Relaxed structures from a DFT study of SiH3(NEt2) adsorbed on amorphous SiO2 with 4.1 OH per nm²

They can include metastable forms and reference structures, such as a clean host or a free molecule. Learned potentials proposed many of the starting structures, and made any amorphous part.

A slab (C4H25NO60Si30), relaxed in r2SCAN+rVV10 with the first 34 atoms held:
120
Lattice="12.0481 0 0 -0.1842 12.0409 0 0 0 32" pbc="T T F"
H 6.495 8.504 5
H 1.397 2.37 5.221
H 5.891 4.253 5.189
H 11.44 11.547 5.236
O 0.269 11.591 5.618
O 0.771 2.226 5.933
O 8.161 3.645 6.092
H 10.633 4.226 6.212
Si 6.606 3.958 6.436
Si 6.571 8.685 6.449
Si 0.771 0.764 6.654
O 7.192 10.182 6.744
H 2.94 4.14 6.884
Si 9.444 3.98 7.027
O 5.941 2.668 7.147
O 7.549 7.546 7.092
O 5.076 8.57 7.086
O 2.237 0.405 7.21
O 6.488 5.182 7.481
O 9.145 0.083 7.704
O 11.695 0.874 7.784
O 9.067 5.368 7.81
O 3.884 10.753 7.875
O 9.703 2.679 7.951
Si 7.654 6.183 7.968
Si 7.948 10.878 8
Si 3.326 0.06 8.346
Si 10.2 1.178 8.301
Si 4.285 9.267 8.312
O 8.806 9.659 8.647
O 2.967 8.441 8.835
O 6.863 11.426 9.101
O 5.329 9.28 9.562
O 2.308 11.819 9.685
Si 3.013 4.293 8.328
O 3.026 5.89 8.449
O 4.474 1.161 8.66
Si 5.365 2.514 8.667
O 4.377 3.739 8.992
O 1.796 3.6 9.15
O 7.322 6.421 9.535
Si 2.854 7.016 9.562
O 6.537 2.627 9.796
O 10.35 1.097 9.904
O 1.403 6.779 10.249
Si 9.195 9.474 10.216
O 10.68 10.005 10.495
O 11.733 3.267 10.579
O 4.134 7.025 10.573
Si 1.302 3.313 10.669
O 8.999 7.962 10.718
Si 7.103 11.491 10.705
O 9.044 3.175 10.797
Si 10.453 2.352 10.933
Si 4.962 8.397 10.909
O 7.957 0.863 11.038
Si 7.604 2.437 11.005
Si 7.658 7.078 10.967
Si 2.012 0.284 11.14
O 8.175 10.361 11.105
O 1.964 1.919 11.208
O 0.333 11.794 11.376
O 6.405 7.987 11.496
O 1.708 4.582 11.633
Si 1.176 6.129 11.722
O 5.861 11.321 11.727
O 3.969 9.256 11.845
Si 11.422 10.583 11.808
O 7.95 6.034 12.159
O 11.72 6.152 12.327
O 2.764 11.623 12.268
O 10.716 1.806 12.425
O 0.222 9.325 12.361
O 7.087 2.768 12.503
O 1.969 7.193 12.677
O 10.358 11.225 12.872
Si 3.367 10.272 12.952
Si 1.167 8.456 13.353
Si 5.942 11.278 13.379
Si 10.254 0.678 13.485
H 7.996 10.384 13.474
Si 8.286 6.404 13.72
O 9.732 7.154 13.744
O 8.7 0.968 13.798
H 0.843 2.917 13.83
Si 11.228 6.566 13.849
O 6.184 0.737 13.944
Si 7.331 1.869 13.86
H 2.614 2.943 13.932
O 2.28 9.495 13.878
O 7.123 10.27 13.868
O 4.566 10.669 13.94
H 7.023 8.23 14.166
H 1.724 1.477 14.341
H 2.42 5.123 14.327
C 1.705 2.565 14.402
O 7.14 7.298 14.402
O 0.172 7.744 14.418
O 8.453 5.032 14.583
O 11.208 5.277 14.819
O 11.113 0.771 14.856
H 9.373 4.887 14.875
H 7.572 3.696 15.058
O 7.246 2.779 15.168
H 0.02 4.921 15.248
C 2.475 5.262 15.41
H 4.586 5.666 15.413
H 10.697 1.229 15.589
H 4.211 3.96 15.631
H 2.224 6.309 15.601
C 1.594 2.982 15.855
C 3.89 4.971 15.887
N 1.408 4.442 16.034
H 0.729 2.49 16.308
H 2.476 2.637 16.409
H 3.982 5.092 16.968
Si 0.954 4.894 17.668
H 0.771 6.362 17.683
H 11.732 4.191 17.965
H 1.962 4.499 18.687

A slab (C4H25NO60Si30), relaxed in r2SCAN+rVV10 with the first 34 atoms held:
120
Lattice="12.0481 0 0 -0.1842 12.0409 0 0 0 32" pbc="T T F"
H 6.495 8.504 5
H 1.397 2.37 5.221
H 5.891 4.253 5.189
H 11.44 11.547 5.236
O 0.269 11.591 5.618
O 0.771 2.226 5.933
O 8.161 3.645 6.092
H 10.633 4.226 6.212
Si 6.606 3.958 6.436
Si 6.571 8.685 6.449
Si 0.771 0.764 6.654
O 7.192 10.182 6.744
H 2.94 4.14 6.884
Si 9.444 3.98 7.027
O 5.941 2.668 7.147
O 7.549 7.546 7.092
O 5.076 8.57 7.086
O 2.237 0.405 7.21
O 6.488 5.182 7.481
O 9.145 0.083 7.704
O 11.695 0.874 7.784
O 9.067 5.368 7.81
O 3.884 10.753 7.875
O 9.703 2.679 7.951
Si 7.654 6.183 7.968
Si 7.948 10.878 8
Si 3.326 0.06 8.346
Si 10.2 1.178 8.301
Si 4.285 9.267 8.312
O 8.806 9.659 8.647
O 2.967 8.441 8.835
O 6.863 11.426 9.101
O 5.329 9.28 9.562
O 2.308 11.819 9.685
Si 3.013 4.293 8.328
O 3.026 5.89 8.449
O 4.474 1.161 8.66
Si 5.365 2.514 8.667
O 4.377 3.739 8.992
O 1.796 3.6 9.15
O 7.321 6.421 9.535
Si 2.854 7.016 9.562
O 6.537 2.627 9.796
O 10.35 1.097 9.904
O 1.403 6.779 10.249
Si 9.195 9.474 10.216
O 10.68 10.004 10.495
O 11.733 3.267 10.579
O 4.134 7.025 10.573
Si 1.302 3.313 10.669
O 8.999 7.962 10.718
Si 7.103 11.49 10.705
O 9.044 3.175 10.797
Si 10.453 2.352 10.934
Si 4.962 8.397 10.909
O 7.957 0.863 11.038
Si 7.604 2.437 11.006
Si 7.658 7.078 10.967
Si 2.012 0.284 11.14
O 8.175 10.361 11.105
O 1.964 1.918 11.209
O 0.333 11.793 11.376
O 6.405 7.987 11.496
O 1.708 4.582 11.633
Si 1.176 6.128 11.722
O 5.86 11.321 11.727
O 3.969 9.255 11.846
Si 11.422 10.582 11.808
O 7.95 6.034 12.159
O 11.72 6.151 12.327
O 2.764 11.622 12.268
O 10.716 1.806 12.425
O 0.222 9.324 12.361
O 7.086 2.768 12.503
O 1.969 7.192 12.678
O 10.358 11.224 12.872
Si 3.367 10.272 12.953
Si 1.167 8.455 13.354
Si 5.942 11.278 13.379
Si 10.254 0.677 13.486
H 7.996 10.383 13.473
Si 8.286 6.404 13.719
O 9.732 7.153 13.743
O 8.7 0.968 13.799
H 0.839 2.911 13.832
Si 11.228 6.565 13.848
O 6.184 0.736 13.944
Si 7.331 1.868 13.86
H 2.61 2.946 13.929
O 2.28 9.494 13.878
O 7.123 10.269 13.868
O 4.566 10.668 13.94
H 7.023 8.231 14.166
H 1.729 1.475 14.339
H 2.412 5.125 14.331
C 1.704 2.564 14.401
O 7.139 7.299 14.401
O 0.171 7.743 14.418
O 8.451 5.032 14.583
O 11.206 5.277 14.819
O 11.113 0.768 14.856
H 9.372 4.887 14.875
H 7.572 3.696 15.058
O 7.245 2.778 15.168
H 0.017 4.918 15.249
C 2.467 5.262 15.415
H 4.576 5.676 15.422
H 10.7 1.23 15.588
H 4.211 3.968 15.629
H 2.212 6.307 15.608
C 1.595 2.978 15.855
C 3.884 4.975 15.89
N 1.404 4.437 16.037
H 0.733 2.481 16.309
H 2.48 2.635 16.406
H 3.975 5.091 16.972
Si 0.947 4.884 17.671
H 0.759 6.351 17.69
H 11.728 4.176 17.966
H 1.956 4.49 18.69

A slab (C4H25NO60Si30), relaxed in r2SCAN+rVV10 with the first 34 atoms held:
120
Lattice="12.0481 0 0 -0.1842 12.0409 0 0 0 32" pbc="T T F"
H 6.495 8.504 5
H 1.397 2.37 5.221
H 5.891 4.253 5.189
H 11.44 11.547 5.236
O 0.269 11.591 5.618
O 0.771 2.226 5.933
O 8.161 3.645 6.092
H 10.633 4.226 6.212
Si 6.606 3.958 6.436
Si 6.571 8.685 6.449
Si 0.771 0.764 6.654
O 7.192 10.182 6.744
H 2.94 4.14 6.884
Si 9.444 3.98 7.027
O 5.941 2.668 7.147
O 7.549 7.546 7.092
O 5.076 8.57 7.086
O 2.237 0.405 7.21
O 6.488 5.182 7.481
O 9.145 0.083 7.704
O 11.695 0.874 7.784
O 9.067 5.368 7.81
O 3.884 10.753 7.875
O 9.703 2.679 7.951
Si 7.654 6.183 7.968
Si 7.948 10.878 8
Si 3.326 0.06 8.346
Si 10.2 1.178 8.301
Si 4.285 9.267 8.312
O 8.806 9.659 8.647
O 2.967 8.441 8.835
O 6.863 11.426 9.101
O 5.329 9.28 9.562
O 2.308 11.819 9.685
Si 3.015 4.294 8.328
O 3.026 5.89 8.45
O 4.474 1.161 8.66
Si 5.367 2.513 8.668
O 4.38 3.74 8.991
O 1.799 3.599 9.149
O 7.32 6.421 9.535
Si 2.853 7.017 9.563
O 6.536 2.625 9.8
O 10.354 1.1 9.904
O 1.402 6.782 10.25
Si 9.194 9.471 10.215
O 10.678 10.003 10.492
O 11.733 3.275 10.572
O 4.133 7.026 10.574
Si 1.302 3.316 10.667
O 8.999 7.96 10.717
Si 7.104 11.49 10.705
O 9.045 3.176 10.797
Si 10.456 2.358 10.93
Si 4.962 8.397 10.909
O 7.965 0.86 11.03
Si 7.606 2.433 11.008
Si 7.658 7.076 10.968
Si 2.009 0.285 11.139
O 8.172 10.356 11.105
O 1.959 1.919 11.207
O 0.33 11.794 11.376
O 6.405 7.985 11.497
O 1.707 4.584 11.63
Si 1.174 6.13 11.722
O 5.861 11.326 11.727
O 3.969 9.257 11.845
Si 11.418 10.582 11.805
O 7.949 6.029 12.157
O 11.718 6.156 12.326
O 2.761 11.623 12.267
O 10.729 1.816 12.422
O 0.221 9.326 12.358
O 7.096 2.753 12.509
O 1.968 7.192 12.679
O 10.345 11.22 12.866
Si 3.366 10.273 12.951
Si 1.166 8.456 13.351
H 7.98 10.353 13.422
Si 5.943 11.274 13.38
Si 10.265 0.687 13.473
Si 8.288 6.391 13.719
O 9.728 7.156 13.74
O 8.706 0.939 13.789
H 0.863 2.963 13.812
Si 11.225 6.569 13.848
Si 7.346 1.854 13.866
O 2.277 9.497 13.877
O 7.124 10.258 13.857
O 4.564 10.669 13.94
O 6.193 0.727 13.956
H 2.631 2.999 13.956
H 7.012 8.206 14.165
H 1.742 1.521 14.317
C 1.713 2.608 14.396
H 2.421 5.164 14.377
O 7.137 7.278 14.407
O 0.166 7.752 14.417
O 8.466 5.018 14.575
O 11.163 0.884 14.808
O 11.206 5.285 14.819
H 9.388 4.871 14.862
H 7.597 3.678 15.066
O 7.261 2.763 15.174
H 0.016 4.928 15.26
C 2.458 5.283 15.464
H 4.571 5.677 15.508
H 10.879 0.427 15.602
H 4.184 3.971 15.695
H 2.206 6.327 15.668
C 1.559 2.997 15.854
C 3.863 4.979 15.96
N 1.379 4.455 16.055
H 0.671 2.506 16.26
H 2.421 2.635 16.429
H 3.938 5.085 17.044
Si 0.899 4.878 17.689
H 0.723 6.348 17.729
H 11.671 4.178 17.957
H 1.893 4.464 18.714

A slab (C4H25NO60Si30), relaxed in r2SCAN+rVV10 with the first 34 atoms held:
120
Lattice="12.0481 0 0 -0.1842 12.0409 0 0 0 32" pbc="T T F"
H 6.495 8.504 5
H 1.397 2.37 5.221
H 5.891 4.253 5.189
H 11.44 11.547 5.236
O 0.269 11.591 5.618
O 0.771 2.226 5.933
O 8.161 3.645 6.092
H 10.633 4.226 6.212
Si 6.606 3.958 6.436
Si 6.571 8.685 6.449
Si 0.771 0.764 6.654
O 7.192 10.182 6.744
H 2.94 4.14 6.884
Si 9.444 3.98 7.027
O 5.941 2.668 7.147
O 7.549 7.546 7.092
O 5.076 8.57 7.086
O 2.237 0.405 7.21
O 6.488 5.182 7.481
O 9.145 0.083 7.704
O 11.695 0.874 7.784
O 9.067 5.368 7.81
O 3.884 10.753 7.875
O 9.703 2.679 7.951
Si 7.654 6.183 7.968
Si 7.948 10.878 8
Si 3.326 0.06 8.346
Si 10.2 1.178 8.301
Si 4.285 9.267 8.312
O 8.806 9.659 8.647
O 2.967 8.441 8.835
O 6.863 11.426 9.101
O 5.329 9.28 9.562
O 2.308 11.819 9.685
Si 3.012 4.29 8.329
O 2.993 5.885 8.466
O 4.471 1.166 8.661
Si 5.366 2.517 8.671
O 4.385 3.75 8.989
O 1.806 3.568 9.141
O 7.323 6.413 9.538
Si 2.843 7.022 9.572
O 6.524 2.626 9.819
O 10.354 1.089 9.9
Si 9.198 9.471 10.214
O 1.399 6.801 10.281
O 11.73 3.268 10.549
O 10.686 9.991 10.496
O 4.133 7.03 10.568
Si 1.298 3.302 10.658
O 9.003 7.957 10.709
Si 7.109 11.489 10.705
O 9.048 3.179 10.77
Si 10.454 2.355 10.913
Si 4.962 8.397 10.909
O 7.977 0.858 11.021
Si 7.618 2.428 11.007
Si 7.659 7.08 10.965
Si 2.014 0.279 11.143
O 8.179 10.357 11.105
O 1.955 1.914 11.219
O 0.336 11.782 11.368
O 6.408 7.992 11.487
O 1.692 4.575 11.614
Si 1.172 6.119 11.742
O 5.87 11.339 11.735
Si 11.443 10.56 11.804
O 3.977 9.252 11.857
O 7.95 6.058 12.177
O 11.709 6.137 12.346
O 0.256 9.303 12.341
O 2.767 11.614 12.265
O 10.72 1.814 12.402
O 7.163 2.737 12.53
H 3.978 5.279 12.46
H 5.641 4.724 12.654
O 1.967 7.16 12.718
O 10.393 11.196 12.888
Si 3.373 10.272 12.96
C 4.734 5.003 13.192
H 4.106 2.961 13.412
Si 1.179 8.443 13.367
Si 5.952 11.288 13.388
Si 10.321 0.674 13.466
H 8.014 10.428 13.52
Si 8.237 6.488 13.734
O 8.757 0.871 13.797
H 4.966 5.887 13.791
Si 11.185 6.608 13.834
O 9.701 7.22 13.751
Si 7.426 1.829 13.88
O 2.289 9.488 13.887
O 7.128 10.264 13.864
O 4.571 10.687 13.942
O 6.238 0.736 13.974
H 0.562 3.412 14.03
C 4.275 3.835 14.049
H 7.034 8.373 14.131
H 2.187 1.684 14.273
O 7.107 7.433 14.362
O 0.144 7.761 14.417
H 11.673 4.556 14.635
H 5.076 3.556 14.744
O 8.346 5.147 14.651
O 11.271 0.945 14.75
Si 1.756 2.978 14.847
N 3.04 4.093 14.792
O 11.097 5.319 14.825
H 9.262 4.982 14.939
H 3.079 6.188 15.004
H 7.626 3.693 15.053
O 7.433 2.742 15.186
H 11.158 0.42 15.544
C 3.023 5.289 15.631
H 2.052 5.333 16.137
H 1.228 2.833 16.229
H 5.12 5.37 16.201
C 4.136 5.324 16.67
H 4.101 4.438 17.306
H 4.033 6.21 17.3
